Relaxed structures: Fm-3m Na2S(111) on Pnnm FeAs2(010)

6 cells of Na2S(111) on 7 of FeAs2(010), with [1-21] along [10-2]; the film is strained by +0.9% and −4.5% in the plane and +1.3% along its normal. The learned potential PET-MAD placed the film on the substrate, for up to three pairs of terminations. DFT then relaxed up to 6 Å on each side of the interface, with the rest of the substrate held and the rest of the film rigid, and the same atoms of each slab alone.

The interface (112 As, 56 Fe, 60 Na and 30 S atoms), relaxed in r2SCAN+rVV10:
258
Lattice="-5.7271 5.2411 0 -8.5907 -10.4822 0 0 0 56" pbc="T T F"
As -11.451 -6.191 6.969
As -8.588 -6.191 6.969
As -5.724 -6.191 6.969
As -5.724 -0.95 6.969
As -8.588 -0.95 6.969
As -2.861 -0.95 6.969
As -5.724 4.291 6.969
Fe -10.023 -7.794 7.927
Fe -7.16 -7.794 7.927
Fe -10.023 -2.553 7.927
Fe -7.16 -2.553 7.927
Fe -4.296 -2.553 7.927
Fe -7.16 2.688 7.927
Fe -4.296 2.688 7.927
As -8.586 -9.521 8.612
As -11.449 -4.279 8.612
As -8.586 -4.28 8.612
As -5.722 -4.279 8.612
As -8.586 0.962 8.612
As -5.722 0.962 8.612
As -2.859 0.962 8.612
As -10.021 -6.92 9.999
As -7.157 -6.92 9.999
As -10.021 -1.678 9.999
As -7.157 -1.678 9.999
As -4.294 -1.678 9.999
As -1.43 -1.678 9.999
As -4.294 3.563 9.999
Fe -8.588 -10.477 10.788
Fe -11.451 -5.236 10.788
Fe -8.588 -5.236 10.788
Fe -5.724 -5.236 10.788
Fe -8.588 0.005 10.788
Fe -5.724 0.005 10.788
Fe -2.861 0.005 10.788
As -10.021 -8.815 11.604
As -12.884 -3.574 11.604
As -10.021 -3.574 11.604
As -7.157 -3.574 11.604
As -4.293 -3.574 11.604
As -7.157 1.667 11.604
As -4.293 1.667 11.604
As -11.454 -6.177 12.925
As -8.591 -6.177 12.925
As -5.727 -6.177 12.925
As -8.591 -0.936 12.925
As -5.727 -0.936 12.925
As -2.864 -0.935 12.925
As -5.727 4.306 12.925
Fe -10.023 -7.862 13.743
Fe -7.159 -7.862 13.743
Fe -10.023 -2.621 13.743
Fe -7.159 -2.621 13.743
Fe -4.295 -2.621 13.743
Fe -7.159 2.621 13.743
Fe -4.295 2.621 13.743
As -8.591 -9.547 14.561
As -11.454 -4.306 14.561
As -8.591 -4.306 14.561
As -5.727 -4.306 14.561
As -8.591 0.936 14.561
As -5.727 0.935 14.561
As -2.864 0.935 14.561
As -10.023 -6.926 15.901
As -7.159 -6.926 15.901
As -10.023 -1.685 15.901
As -7.159 -1.685 15.901
As -4.295 -1.685 15.901
As -1.432 -1.685 15.901
As -4.295 3.556 15.901
Fe -11.454 -5.241 16.719
Fe -8.591 -5.241 16.719
Fe -5.727 -5.241 16.719
Fe -8.591 0 16.719
Fe -5.727 0 16.719
Fe -2.864 0 16.719
Fe 0 0 16.719
As -10.023 -8.797 17.537
As -12.886 -3.556 17.537
As -10.023 -3.556 17.537
As -7.159 -3.556 17.537
As -4.295 -3.556 17.537
As -7.159 1.685 17.537
As -4.295 1.685 17.537
As -11.454 -6.177 18.877
As -8.591 -6.177 18.877
As -5.727 -6.177 18.877
As -8.591 -0.936 18.877
As -5.727 -0.936 18.877
As -2.864 -0.935 18.877
As -5.727 4.306 18.877
Fe -10.023 -7.862 19.695
Fe -7.159 -7.862 19.695
Fe -10.023 -2.621 19.695
Fe -7.159 -2.621 19.695
Fe -4.295 -2.621 19.695
Fe -7.159 2.621 19.695
Fe -4.295 2.621 19.695
As -8.591 -9.547 20.513
As -11.454 -4.306 20.513
As -8.591 -4.306 20.513
As -5.727 -4.306 20.513
As -8.591 0.936 20.513
As -5.727 0.935 20.513
As -2.864 0.935 20.513
As -10.023 -6.926 21.853
As -7.159 -6.926 21.853
As -10.023 -1.685 21.853
As -7.159 -1.685 21.853
As -4.295 -1.685 21.853
As -1.432 -1.685 21.853
As -4.295 3.556 21.853
Fe -11.454 -5.241 22.671
Fe -8.591 -5.241 22.671
Fe -5.727 -5.241 22.671
Fe -8.591 0 22.671
Fe -5.727 0 22.671
Fe -2.864 0 22.671
Fe 0 0 22.671
As -10.023 -8.797 23.489
As -12.886 -3.556 23.489
As -10.023 -3.556 23.489
As -7.159 -3.556 23.489
As -4.295 -3.556 23.489
As -7.159 1.685 23.489
As -4.295 1.685 23.489
As -11.453 -6.19 24.824
As -8.591 -6.192 24.825
As -5.729 -6.19 24.825
As -8.591 -0.948 24.826
As -5.728 -0.947 24.827
As -2.865 -0.949 24.824
As -5.728 4.295 24.825
Fe -10.023 -7.866 25.647
Fe -7.16 -7.869 25.647
Fe -10.021 -2.622 25.642
Fe -7.157 -2.622 25.649
Fe -4.295 -2.621 25.645
Fe -7.159 2.619 25.646
Fe -4.297 2.621 25.642
As -8.591 -9.543 26.444
As -11.453 -4.303 26.439
As -8.588 -4.303 26.436
As -5.727 -4.301 26.441
As -8.589 0.944 26.441
As -5.726 0.944 26.442
As -2.863 0.944 26.439
As -7.159 -6.956 27.843
As -10.023 -6.948 27.841
As -10.021 -1.694 27.823
As -7.157 -1.688 27.846
As -4.294 -1.686 27.834
As -1.432 -1.688 27.831
As -4.294 3.548 27.826
Fe -8.595 -10.44 28.506
Fe -11.454 -5.189 28.502
Fe -8.585 -5.2 28.486
Fe -5.729 -5.204 28.488
Fe -8.585 0.059 28.5
Fe -5.717 0.058 28.505
Fe -2.862 0.053 28.5
As -10.022 -8.84 29.529
As -12.885 -3.614 29.521
As -10.01 -3.592 29.451
As -7.162 -3.625 29.493
As -4.297 -3.605 29.489
As -7.148 1.651 29.508
As -4.282 1.653 29.521
Na -8.506 -7.714 32.044
Na -4.202 3.549 32
Na -2.789 -0.855 32.063
Na -5.661 -4.197 32.201
Na -7.099 0.096 32.19
Na -9.943 -3.309 32.287
S -10.425 -5.98 33.003
S -0.383 0.076 32.959
S -6.138 -6.807 33.081
S -4.663 0.939 33.062
S -3.242 -3.372 33.156
S -7.548 -2.451 33.169
Na -8.03 -5.082 34.044
Na -12.343 -4.224 33.971
Na -2.261 1.875 33.962
Na -6.539 2.753 34.021
Na -5.124 -1.599 34.094
Na -9.459 -0.692 34.094
Na -0.409 0.09 35.846
Na -6.145 -6.888 35.888
Na -10.443 -6.02 35.85
Na -3.255 -3.385 35.93
Na -7.565 -2.512 35.934
Na -4.688 0.971 35.885
S -12.327 -4.247 36.831
S -2.288 1.869 36.831
S -8.039 -5.12 36.864
S -5.158 -1.619 36.891
S -9.467 -0.748 36.888
S -6.579 2.748 36.859
Na -8.486 -7.713 37.827
Na -5.622 -4.219 37.827
Na -9.918 -3.346 37.827
Na -2.759 -0.725 37.827
Na -7.054 0.148 37.827
Na -4.191 3.642 37.827
Na -8.039 -5.135 39.684
Na -12.334 -4.261 39.684
Na -5.176 -1.641 39.684
Na -9.471 -0.767 39.684
Na -2.312 1.853 39.684
Na -6.607 2.727 39.684
S -8.501 -7.735 40.65
S -5.637 -4.241 40.65
S -9.933 -3.367 40.65
S -2.774 -0.747 40.65
S -7.069 0.127 40.65
S -4.206 3.621 40.65
Na -6.1 -6.84 41.613
Na -10.395 -5.966 41.613
Na -3.236 -3.346 41.613
Na -7.532 -2.472 41.613
Na -0.373 0.148 41.613
Na -4.668 1.022 41.613
Na -8.516 -7.755 43.47
Na -5.653 -4.261 43.47
Na -9.948 -3.388 43.47
Na -2.789 -0.767 43.47
Na -7.085 0.106 43.47
Na -4.221 3.6 43.47
S -6.115 -6.861 44.436
S -10.41 -5.988 44.436
S -3.251 -3.367 44.436
S -7.546 -2.494 44.436
S -0.388 0.127 44.436
S -4.683 1 44.436
Na -8.008 -5.09 45.397
Na -12.303 -4.217 45.397
Na -5.144 -1.596 45.397
Na -9.44 -0.723 45.397
Na -2.281 1.898 45.397
Na -6.576 2.771 45.397
Na -6.122 -6.881 47.226
Na -10.417 -6.007 47.226
Na -3.259 -3.386 47.226
Na -7.554 -2.513 47.226
Na -0.395 0.108 47.226
Na -4.69 0.981 47.226
S -8.02 -5.115 48.23
S -12.315 -4.242 48.23
S -5.156 -1.621 48.23
S -9.451 -0.748 48.23
S -2.293 1.873 48.23
S -6.588 2.746 48.23
Na -8.483 -7.72 49.121
Na -5.62 -4.226 49.121
Na -9.915 -3.352 49.121
Na -2.756 -0.732 49.121
Na -7.051 0.142 49.121
Na -4.188 3.636 49.121

The strained slab of Fm-3m Na2S(111) alone (60 Na and 30 S atoms), relaxed in r2SCAN+rVV10:
90
Lattice="-5.7271 5.2411 0 -8.5907 -10.4822 0 0 0 30.24" pbc="T T F"
Na -8.508 -7.751 6.653
Na -5.645 -4.257 6.657
Na -9.939 -3.385 6.662
Na -2.782 -0.758 6.654
Na -7.079 0.113 6.656
Na -4.213 3.608 6.656
S -6.104 -6.86 7.548
S -3.241 -3.362 7.547
S -0.377 0.131 7.547
S -4.673 1.006 7.544
S -10.399 -5.987 7.551
S -7.535 -2.492 7.55
Na -8.004 -5.097 8.55
Na -12.299 -4.222 8.547
Na -9.436 -0.726 8.548
Na -5.138 -1.596 8.553
Na -2.275 1.894 8.554
Na -6.572 2.772 8.551
Na -6.13 -6.887 10.377
Na -10.425 -6.013 10.378
Na -3.267 -3.395 10.377
Na -7.563 -2.521 10.38
Na -0.403 0.102 10.377
Na -4.7 0.974 10.375
S -8.021 -5.118 11.344
S -12.317 -4.244 11.343
S -5.158 -1.622 11.343
S -9.454 -0.749 11.343
S -2.295 1.871 11.343
S -6.59 2.744 11.342
Na -8.484 -7.713 12.293
Na -5.62 -4.219 12.293
Na -9.916 -3.345 12.293
Na -2.757 -0.725 12.293
Na -7.052 0.149 12.293
Na -4.188 3.643 12.293
Na -8.037 -5.134 14.15
Na -12.332 -4.26 14.15
Na -5.173 -1.64 14.15
Na -9.469 -0.766 14.15
Na -2.31 1.854 14.15
Na -6.605 2.728 14.15
S -8.498 -7.734 15.116
S -5.635 -4.24 15.116
S -9.93 -3.366 15.116
S -2.771 -0.746 15.116
S -7.067 0.128 15.116
S -4.203 3.622 15.116
Na -6.097 -6.839 16.079
Na -10.393 -5.966 16.079
Na -3.234 -3.345 16.079
Na -7.529 -2.472 16.079
Na -0.37 0.149 16.079
Na -4.666 1.022 16.079
Na -8.514 -7.755 17.936
Na -5.65 -4.26 17.936
Na -9.946 -3.387 17.936
Na -2.787 -0.766 17.936
Na -7.082 0.107 17.936
Na -4.219 3.601 17.936
S -6.112 -6.86 18.903
S -10.408 -5.987 18.903
S -3.249 -3.366 18.903
S -7.544 -2.493 18.903
S -0.385 0.128 18.903
S -4.68 1.001 18.903
Na -8.005 -5.089 19.863
Na -12.301 -4.216 19.863
Na -5.142 -1.595 19.863
Na -9.437 -0.722 19.863
Na -2.278 1.899 19.863
Na -6.574 2.772 19.863
Na -6.12 -6.88 21.693
Na -10.415 -6.006 21.693
Na -3.256 -3.386 21.693
Na -7.552 -2.512 21.693
Na -0.393 0.108 21.693
Na -4.688 0.982 21.693
S -8.017 -5.114 22.696
S -12.313 -4.241 22.696
S -5.154 -1.62 22.696
S -9.449 -0.747 22.696
S -2.29 1.874 22.696
S -6.586 2.747 22.696
Na -8.481 -7.719 23.587
Na -5.617 -4.225 23.587
Na -9.913 -3.352 23.587
Na -2.754 -0.731 23.587
Na -7.049 0.142 23.587
Na -4.185 3.637 23.587
